Relaxed structures from a DFT study of Fe on Al's site at the threading edge (a-type) dislocation in AlN (P63mc)

They can include metastable forms and reference structures, such as a clean host or a free molecule. Learned potentials proposed many of the starting structures, and made any amorphous part.

The defect in the dipole's cell (Al339FeN340, charge -1, net moment 4 μB), relaxed in r2SCAN:
680
Lattice="26.4386 0 -0.0002 1.6211 26.9622 -0.0001 0 0 9.9566" pbc="T T T"
Fe 19.878 21.997 0.092
N 8.999 9.064 1.824
N 22.242 16.19 1.83
N 23.621 18.96 1.829
N 18.887 0.206 1.899
N 22.16 0.151 1.899
N 25.454 0.239 1.897
N 2.342 0.41 1.896
N 15.554 0.4 1.9
N 5.663 0.588 1.898
N 12.239 0.59 1.9
N 8.953 0.674 1.9
N 20.548 2.826 1.896
N 23.781 2.825 1.896
N 0.611 2.919 1.897
N 17.298 2.919 1.899
N 3.926 3.088 1.898
N 13.99 3.105 1.901
N 7.286 3.302 1.902
N 10.637 3.316 1.903
N 18.994 5.531 1.895
N 22.173 5.479 1.892
N 25.359 5.51 1.894
N 2.144 5.628 1.898
N 15.787 5.661 1.901
N 5.436 5.843 1.906
N 12.499 5.887 1.909
N 8.982 6.253 1.934
N 20.66 8.194 1.885
N 23.724 8.174 1.884
N 17.622 8.308 1.886
N 26.78 8.255 1.884
N 3.346 8.439 1.882
N 14.641 8.5 1.884
N 6.229 8.726 1.86
N 11.776 8.78 1.859
N 22.206 10.878 1.875
N 25.195 10.914 1.875
N 19.228 10.978 1.878
N 1.706 11.092 1.878
N 16.298 11.184 1.882
N 4.609 11.348 1.874
N 13.394 11.407 1.875
N 7.5 11.612 1.861
N 10.495 11.632 1.861
N 20.744 13.623 1.866
N 23.699 13.563 1.861
N 26.62 13.742 1.871
N 17.847 13.878 1.88
N 3.083 14 1.877
N 14.926 14.074 1.878
N 6.006 14.224 1.873
N 8.998 14.31 1.872
N 11.995 14.256 1.874
N 25.121 16.362 1.854
N 19.398 16.568 1.878
N 1.558 16.656 1.874
N 16.46 16.75 1.879
N 4.493 16.864 1.877
N 13.507 16.91 1.879
N 7.487 16.977 1.878
N 10.506 16.991 1.878
N 21.066 19.223 1.872
N 26.385 19.299 1.865
N 18.084 19.409 1.879
N 2.889 19.497 1.876
N 5.916 19.623 1.881
N 15.092 19.56 1.881
N 8.981 19.677 1.883
N 12.049 19.655 1.883
N 24.037 21.767 1.898
N 27.373 22.027 1.89
N 4.17 22.201 1.889
N 16.858 22.151 1.894
N 7.364 22.307 1.889
N 10.534 22.336 1.89
N 13.693 22.283 1.891
N 22.126 24.422 1.908
N 25.483 24.504 1.899
N 2.391 24.703 1.894
N 18.728 24.672 1.901
N 5.687 24.872 1.894
N 15.425 24.852 1.895
N 8.942 24.97 1.895
N 12.175 24.965 1.895
N 20.051 21.955 1.976
Al 22.246 17.912 2.437
Al 22.62 20.475 2.428
Al 25.82 21.03 2.449
Al 18.909 2.01 2.474
Al 22.16 1.958 2.474
Al 25.429 2.037 2.475
Al 2.299 2.2 2.476
Al 15.61 2.191 2.477
Al 5.635 2.388 2.477
Al 12.284 2.392 2.477
Al 8.963 2.486 2.477
Al 20.572 4.623 2.478
Al 23.77 4.621 2.478
Al 0.554 4.711 2.479
Al 17.365 4.716 2.479
Al 3.826 4.874 2.482
Al 14.103 4.894 2.483
Al 7.179 5.087 2.505
Al 10.742 5.109 2.5
Al 19.105 7.327 2.482
Al 22.186 7.274 2.48
Al 25.277 7.304 2.481
Al 1.911 7.418 2.484
Al 16.057 7.455 2.485
Al 4.916 7.609 2.487
Al 13.077 7.651 2.487
Al 7.756 7.916 2.491
Al 10.268 7.954 2.498
Al 20.69 9.986 2.48
Al 23.71 9.964 2.479
Al 26.72 10.047 2.48
Al 17.703 10.107 2.482
Al 3.24 10.236 2.48
Al 14.768 10.304 2.48
Al 6.143 10.505 2.477
Al 11.87 10.552 2.478
Al 9.004 10.762 2.476
Al 22.206 12.658 2.474
Al 25.201 12.693 2.475
Al 19.232 12.768 2.478
Al 1.702 12.886 2.477
Al 16.326 12.991 2.478
Al 4.61 13.138 2.477
Al 13.408 13.196 2.478
Al 7.522 13.364 2.48
Al 10.486 13.383 2.481
Al 23.716 15.322 2.467
Al 20.729 15.396 2.47
Al 26.633 15.526 2.472
Al 17.871 15.689 2.474
Al 3.085 15.795 2.476
Al 14.941 15.87 2.478
Al 6.017 15.999 2.479
Al 11.99 16.032 2.48
Al 9.001 16.081 2.48
Al 25.083 18.132 2.458
Al 19.52 18.401 2.461
Al 1.476 18.453 2.473
Al 16.552 18.549 2.475
Al 4.435 18.65 2.476
Al 13.551 18.698 2.477
Al 7.462 18.759 2.477
Al 10.512 18.774 2.478
Al 18.427 21.186 2.458
Al 2.609 21.268 2.465
Al 15.247 21.347 2.467
Al 5.797 21.405 2.471
Al 12.104 21.442 2.474
Al 8.958 21.463 2.474
Al 23.825 23.576 2.459
Al 20.356 23.692 2.456
Al 27.207 23.806 2.466
Al 17.038 23.934 2.461
Al 4.077 23.984 2.47
Al 7.335 24.096 2.473
Al 10.558 24.126 2.474
Al 13.777 24.072 2.472
Al 22.133 26.252 2.467
Al 25.439 26.311 2.47
Al 2.333 26.492 2.472
Al 18.801 26.452 2.466
Al 15.484 26.643 2.473
Al 5.656 26.664 2.473
Al 8.944 26.768 2.474
Al 12.203 26.763 2.474
N 7.723 7.834 4.345
N 10.296 7.856 4.347
N 9.006 10.732 4.333
N 23.727 15.292 4.341
N 20.709 15.358 4.348
N 22.232 17.855 4.302
N 25.086 18.103 4.327
N 18.907 2.039 4.387
N 22.162 1.982 4.386
N 25.433 2.064 4.385
N 2.302 2.231 4.386
N 15.605 2.225 4.388
N 5.641 2.417 4.391
N 12.277 2.421 4.393
N 8.963 2.51 4.393
N 20.574 4.638 4.382
N 23.771 4.637 4.382
N 0.553 4.73 4.383
N 17.367 4.733 4.385
N 3.824 4.897 4.388
N 14.106 4.915 4.39
N 7.2 5.124 4.395
N 10.729 5.14 4.397
N 19.11 7.324 4.374
N 22.187 7.274 4.374
N 25.274 7.305 4.373
N 1.899 7.412 4.372
N 16.072 7.444 4.373
N 4.887 7.586 4.366
N 13.11 7.623 4.367
N 20.687 9.974 4.368
N 23.712 9.954 4.367
N 26.727 10.033 4.367
N 17.696 10.087 4.37
N 3.248 10.216 4.368
N 14.763 10.28 4.37
N 6.149 10.477 4.358
N 11.867 10.521 4.358
N 22.204 12.639 4.359
N 19.215 12.741 4.363
N 25.215 12.673 4.359
N 1.721 12.864 4.365
N 16.311 12.965 4.369
N 4.627 13.115 4.365
N 13.395 13.172 4.366
N 7.532 13.343 4.356
N 10.48 13.362 4.356
N 26.649 15.503 4.356
N 17.857 15.661 4.366
N 3.099 15.773 4.365
N 14.929 15.848 4.369
N 6.027 15.983 4.365
N 11.981 16.016 4.366
N 9.001 16.068 4.364
N 1.475 18.432 4.363
N 19.503 18.362 4.359
N 16.546 18.531 4.37
N 4.435 18.64 4.37
N 13.545 18.687 4.372
N 7.461 18.754 4.371
N 10.509 18.768 4.372
N 22.629 20.533 4.372
N 25.813 21.038 4.383
N 18.378 21.183 4.376
N 2.604 21.275 4.381
N 15.238 21.348 4.377
N 5.794 21.413 4.379
N 12.1 21.446 4.379
N 8.956 21.469 4.379
N 23.829 23.603 4.39
N 20.355 23.782 4.385
N 27.209 23.833 4.383
N 4.079 24.008 4.383
N 17.027 23.964 4.384
N 7.336 24.115 4.383
N 10.556 24.142 4.383
N 13.773 24.089 4.384
N 22.133 26.286 4.39
N 25.444 26.342 4.387
N 2.338 26.524 4.385
N 18.794 26.502 4.383
N 5.66 26.693 4.386
N 15.477 26.676 4.388
N 8.946 26.792 4.387
N 12.2 26.786 4.387
Al 5.426 5.852 4.943
Al 12.517 5.892 4.942
Al 8.993 6.308 4.864
Al 9.002 9.005 4.946
Al 23.571 18.923 4.929
Al 24.016 21.77 4.947
Al 18.882 0.229 4.963
Al 22.155 0.17 4.961
Al 25.453 0.264 4.961
Al 2.342 0.438 4.963
Al 15.555 0.427 4.966
Al 5.666 0.612 4.962
Al 12.241 0.609 4.963
Al 8.956 0.691 4.962
Al 20.547 2.841 4.964
Al 23.78 2.842 4.963
Al 0.61 2.942 4.962
Al 17.298 2.938 4.963
Al 3.926 3.114 4.961
Al 13.993 3.126 4.962
Al 7.288 3.329 4.955
Al 10.639 3.338 4.956
Al 18.999 5.538 4.963
Al 22.173 5.488 4.964
Al 25.355 5.521 4.963
Al 2.134 5.64 4.959
Al 15.799 5.668 4.959
Al 20.661 8.192 4.967
Al 23.723 8.173 4.967
Al 17.625 8.299 4.968
Al 26.778 8.251 4.967
Al 3.34 8.426 4.967
Al 14.65 8.483 4.968
Al 6.233 8.694 4.959
Al 11.772 8.741 4.96
Al 22.204 10.87 4.968
Al 25.2 10.904 4.968
Al 19.221 10.965 4.968
Al 1.715 11.077 4.967
Al 16.291 11.165 4.967
Al 4.622 11.327 4.966
Al 13.385 11.385 4.967
Al 7.514 11.584 4.964
Al 10.487 11.604 4.965
Al 23.703 13.55 4.965
Al 20.733 13.607 4.966
Al 26.632 13.727 4.964
Al 17.837 13.859 4.964
Al 3.098 13.98 4.965
Al 14.916 14.055 4.968
Al 6.02 14.205 4.967
Al 11.985 14.238 4.968
Al 9.001 14.296 4.967
Al 22.235 16.175 4.957
Al 25.119 16.348 4.958
Al 19.395 16.546 4.959
Al 1.562 16.637 4.963
Al 16.459 16.736 4.968
Al 4.499 16.849 4.968
Al 13.504 16.897 4.97
Al 7.49 16.968 4.969
Al 10.505 16.982 4.969
Al 21.093 19.138 4.982
Al 26.347 19.275 4.964
Al 18.105 19.396 4.973
Al 2.871 19.486 4.969
Al 5.909 19.62 4.969
Al 15.102 19.552 4.971
Al 8.981 19.676 4.969
Al 12.053 19.652 4.97
Al 27.358 22.039 4.958
Al 19.872 22.109 5.033
Al 4.162 22.214 4.964
Al 16.85 22.168 4.97
Al 7.363 22.318 4.966
Al 10.538 22.344 4.967
Al 13.701 22.289 4.967
Al 22.118 24.449 4.963
Al 25.475 24.527 4.959
Al 2.386 24.728 4.962
Al 18.716 24.718 4.975
Al 5.687 24.894 4.964
Al 15.429 24.872 4.965
Al 8.945 24.987 4.964
Al 12.179 24.979 4.964
N 6.229 8.726 6.838
N 11.776 8.78 6.837
N 8.999 9.064 6.802
N 7.5 11.612 6.839
N 10.495 11.632 6.839
N 20.744 13.624 6.844
N 23.699 13.564 6.84
N 26.62 13.741 6.849
N 8.998 14.31 6.85
N 22.24 16.195 6.813
N 25.122 16.36 6.832
N 23.622 18.943 6.788
N 26.385 19.299 6.845
N 18.084 19.406 6.845
N 19.979 22.003 6.818
N 22.158 0.15 6.875
N 18.885 0.203 6.88
N 25.454 0.239 6.875
N 2.342 0.41 6.874
N 15.553 0.402 6.878
N 5.663 0.588 6.876
N 12.238 0.591 6.878
N 8.953 0.674 6.879
N 20.547 2.826 6.874
N 23.78 2.824 6.874
N 0.611 2.919 6.875
N 17.298 2.919 6.877
N 3.926 3.088 6.877
N 13.99 3.106 6.879
N 7.286 3.302 6.88
N 10.636 3.317 6.881
N 18.994 5.531 6.873
N 22.173 5.479 6.871
N 25.359 5.51 6.872
N 2.144 5.628 6.877
N 15.787 5.661 6.879
N 5.436 5.843 6.884
N 12.499 5.887 6.888
N 8.982 6.253 6.912
N 20.66 8.195 6.863
N 23.724 8.174 6.862
N 17.622 8.308 6.865
N 26.78 8.255 6.863
N 3.346 8.438 6.86
N 14.641 8.5 6.862
N 22.206 10.878 6.853
N 25.195 10.914 6.853
N 19.228 10.978 6.856
N 1.705 11.092 6.856
N 16.298 11.184 6.86
N 4.609 11.348 6.853
N 13.394 11.407 6.853
N 17.848 13.879 6.858
N 3.083 13.999 6.855
N 14.926 14.074 6.856
N 6.006 14.224 6.851
N 11.995 14.256 6.852
N 19.397 16.57 6.854
N 1.558 16.656 6.852
N 16.46 16.751 6.855
N 4.493 16.864 6.855
N 13.507 16.91 6.857
N 7.487 16.977 6.856
N 10.506 16.991 6.857
N 21.061 19.228 6.854
N 2.89 19.497 6.854
N 5.916 19.623 6.859
N 15.092 19.561 6.861
N 8.981 19.677 6.861
N 12.049 19.655 6.861
N 24.051 21.767 6.866
N 27.378 22.028 6.864
N 4.171 22.201 6.866
N 16.844 22.157 6.86
N 7.364 22.307 6.867
N 10.534 22.336 6.868
N 13.691 22.283 6.867
N 22.132 24.417 6.876
N 25.485 24.504 6.876
N 2.392 24.704 6.872
N 18.714 24.68 6.876
N 5.688 24.872 6.872
N 15.421 24.855 6.872
N 8.942 24.971 6.873
N 12.174 24.965 6.873
Al 23.716 15.324 7.447
Al 22.242 17.915 7.434
Al 25.084 18.128 7.439
Al 22.692 20.462 7.422
Al 25.834 21.033 7.432
Al 18.41 21.187 7.432
Al 2.611 21.268 7.443
Al 5.797 21.405 7.449
Al 23.831 23.575 7.442
Al 27.209 23.807 7.444
Al 17.029 23.935 7.448
Al 4.078 23.985 7.448
Al 25.439 26.311 7.448
Al 18.909 2.009 7.455
Al 22.159 1.956 7.453
Al 25.429 2.037 7.453
Al 2.298 2.2 7.455
Al 15.609 2.192 7.457
Al 5.635 2.388 7.455
Al 12.283 2.392 7.456
Al 8.963 2.486 7.456
Al 20.572 4.622 7.457
Al 23.77 4.621 7.456
Al 0.554 4.711 7.457
Al 17.365 4.716 7.458
Al 3.826 4.874 7.46
Al 14.103 4.894 7.461
Al 7.179 5.087 7.483
Al 10.742 5.11 7.478
Al 19.105 7.327 7.461
Al 22.186 7.274 7.459
Al 25.277 7.304 7.46
Al 1.911 7.418 7.463
Al 16.057 7.455 7.463
Al 4.916 7.609 7.465
Al 13.077 7.651 7.466
Al 7.756 7.916 7.469
Al 10.268 7.954 7.476
Al 20.69 9.986 7.458
Al 23.709 9.964 7.457
Al 26.719 10.047 7.459
Al 17.703 10.107 7.46
Al 3.24 10.236 7.459
Al 14.768 10.304 7.459
Al 6.143 10.505 7.455
Al 11.87 10.552 7.456
Al 9.004 10.762 7.454
Al 22.206 12.658 7.453
Al 25.201 12.694 7.454
Al 19.232 12.768 7.456
Al 1.703 12.885 7.455
Al 16.326 12.991 7.456
Al 4.61 13.138 7.455
Al 13.408 13.196 7.457
Al 7.522 13.364 7.459
Al 10.486 13.383 7.459
Al 20.727 15.396 7.451
Al 26.633 15.525 7.45
Al 17.871 15.69 7.454
Al 3.085 15.795 7.454
Al 14.942 15.87 7.456
Al 6.017 15.999 7.458
Al 11.99 16.032 7.459
Al 9.001 16.081 7.459
Al 19.511 18.402 7.455
Al 1.477 18.452 7.452
Al 16.552 18.549 7.456
Al 4.435 18.65 7.455
Al 13.55 18.698 7.456
Al 7.462 18.759 7.456
Al 10.512 18.774 7.456
Al 15.243 21.348 7.454
Al 12.102 21.442 7.453
Al 8.958 21.463 7.452
Al 20.358 23.686 7.457
Al 7.335 24.096 7.451
Al 10.557 24.126 7.452
Al 13.775 24.071 7.451
Al 22.133 26.247 7.452
Al 2.334 26.492 7.45
Al 18.798 26.451 7.463
Al 15.483 26.645 7.453
Al 5.656 26.664 7.451
Al 8.944 26.769 7.452
Al 12.202 26.763 7.452
N 1.899 7.412 9.35
N 4.887 7.587 9.344
N 13.11 7.623 9.345
N 7.723 7.834 9.324
N 10.296 7.856 9.325
N 20.687 9.974 9.346
N 23.712 9.955 9.345
N 26.726 10.034 9.346
N 17.696 10.087 9.348
N 3.247 10.216 9.346
N 14.763 10.28 9.348
N 6.148 10.477 9.337
N 11.866 10.521 9.336
N 9.006 10.732 9.311
N 22.204 12.64 9.337
N 19.216 12.741 9.341
N 25.212 12.677 9.337
N 1.72 12.864 9.343
N 16.311 12.964 9.348
N 4.626 13.115 9.343
N 13.394 13.171 9.344
N 7.532 13.343 9.334
N 10.479 13.361 9.334
N 23.719 15.302 9.32
N 20.707 15.36 9.326
N 26.647 15.503 9.334
N 17.857 15.659 9.346
N 3.099 15.773 9.344
N 14.925 15.843 9.347
N 6.027 15.983 9.343
N 11.98 16.015 9.344
N 9 16.068 9.343
N 22.201 17.886 9.293
N 25.081 18.102 9.308
N 1.474 18.431 9.341
N 19.492 18.358 9.342
N 16.53 18.515 9.35
N 4.435 18.64 9.348
N 7.461 18.754 9.35
N 22.72 20.524 9.334
N 18.284 21.132 9.318
N 20.4 23.823 9.343
N 18.906 2.035 9.366
N 22.165 1.985 9.365
N 25.434 2.065 9.363
N 2.303 2.232 9.364
N 15.606 2.22 9.368
N 5.641 2.418 9.37
N 12.277 2.42 9.371
N 8.963 2.51 9.371
N 20.574 4.637 9.361
N 23.772 4.638 9.36
N 0.553 4.731 9.361
N 17.367 4.731 9.364
N 3.824 4.898 9.366
N 14.107 4.913 9.369
N 7.2 5.124 9.373
N 10.729 5.139 9.376
N 19.11 7.323 9.353
N 22.187 7.274 9.352
N 25.274 7.305 9.351
N 16.072 7.443 9.352
N 13.54 18.686 9.351
N 10.507 18.768 9.35
N 25.836 21.045 9.362
N 2.609 21.276 9.359
N 5.795 21.413 9.358
N 12.095 21.447 9.357
N 15.222 21.35 9.361
N 8.955 21.47 9.357
N 23.843 23.604 9.37
N 27.214 23.835 9.362
N 4.08 24.009 9.361
N 17.022 23.96 9.363
N 7.336 24.115 9.361
N 10.555 24.143 9.361
N 13.77 24.091 9.363
N 22.147 26.294 9.371
N 25.448 26.344 9.365
N 2.34 26.526 9.363
N 18.793 26.484 9.373
N 5.661 26.694 9.365
N 15.476 26.675 9.367
N 8.946 26.793 9.365
N 12.199 26.787 9.366
Al 8.993 6.308 9.843
Al 18.882 0.217 9.937
Al 22.159 0.173 9.939
Al 25.454 0.265 9.939
Al 2.343 0.439 9.941
Al 15.559 0.415 9.943
Al 5.666 0.612 9.941
Al 12.242 0.608 9.941
Al 8.956 0.691 9.94
Al 20.546 2.839 9.941
Al 23.781 2.844 9.941
Al 0.61 2.943 9.94
Al 17.299 2.934 9.941
Al 3.926 3.115 9.939
Al 13.995 3.123 9.94
Al 7.288 3.329 9.933
Al 10.639 3.337 9.934
Al 18.999 5.537 9.941
Al 22.173 5.487 9.942
Al 25.355 5.522 9.941
Al 2.134 5.64 9.937
Al 15.799 5.667 9.937
Al 5.426 5.852 9.921
Al 12.518 5.891 9.92
Al 20.661 8.192 9.945
Al 23.723 8.174 9.945
Al 17.625 8.299 9.946
Al 26.778 8.252 9.945
Al 3.34 8.426 9.946
Al 14.65 8.482 9.946
Al 6.233 8.694 9.937
Al 11.772 8.741 9.938
Al 9.002 9.005 9.924
Al 22.204 10.871 9.946
Al 25.199 10.906 9.946
Al 19.221 10.965 9.946
Al 1.715 11.077 9.945
Al 16.291 11.165 9.945
Al 4.622 11.327 9.944
Al 13.385 11.384 9.945
Al 7.514 11.584 9.943
Al 10.487 11.604 9.943
Al 20.733 13.61 9.945
Al 23.7 13.557 9.943
Al 26.631 13.727 9.943
Al 17.837 13.859 9.942
Al 3.098 13.98 9.943
Al 14.915 14.053 9.946
Al 6.02 14.204 9.945
Al 11.985 14.238 9.946
Al 9.001 14.296 9.945
Al 22.226 16.196 9.93
Al 25.117 16.349 9.937
Al 1.561 16.637 9.941
Al 19.396 16.554 9.937
Al 16.455 16.73 9.947
Al 4.499 16.849 9.946
Al 13.503 16.896 9.948
Al 7.489 16.968 9.947
Al 10.505 16.982 9.947
Al 23.564 18.921 9.923
Al 21.064 19.255 9.937
Al 26.346 19.277 9.94
Al 18.089 19.387 9.949
Al 2.871 19.486 9.947
Al 5.909 19.62 9.948
Al 15.098 19.553 9.947
Al 8.98 19.676 9.947
Al 12.051 19.652 9.948
Al 24.037 21.77 9.931
Al 27.366 22.041 9.94
Al 4.165 22.214 9.943
Al 16.855 22.161 9.947
Al 7.363 22.318 9.945
Al 10.536 22.344 9.945
Al 13.695 22.29 9.946
Al 22.114 24.445 9.935
Al 25.478 24.528 9.937
Al 2.388 24.73 9.941
Al 18.756 24.659 9.943
Al 5.687 24.894 9.942
Al 15.433 24.868 9.942
Al 8.944 24.987 9.943
Al 12.179 24.98 9.943
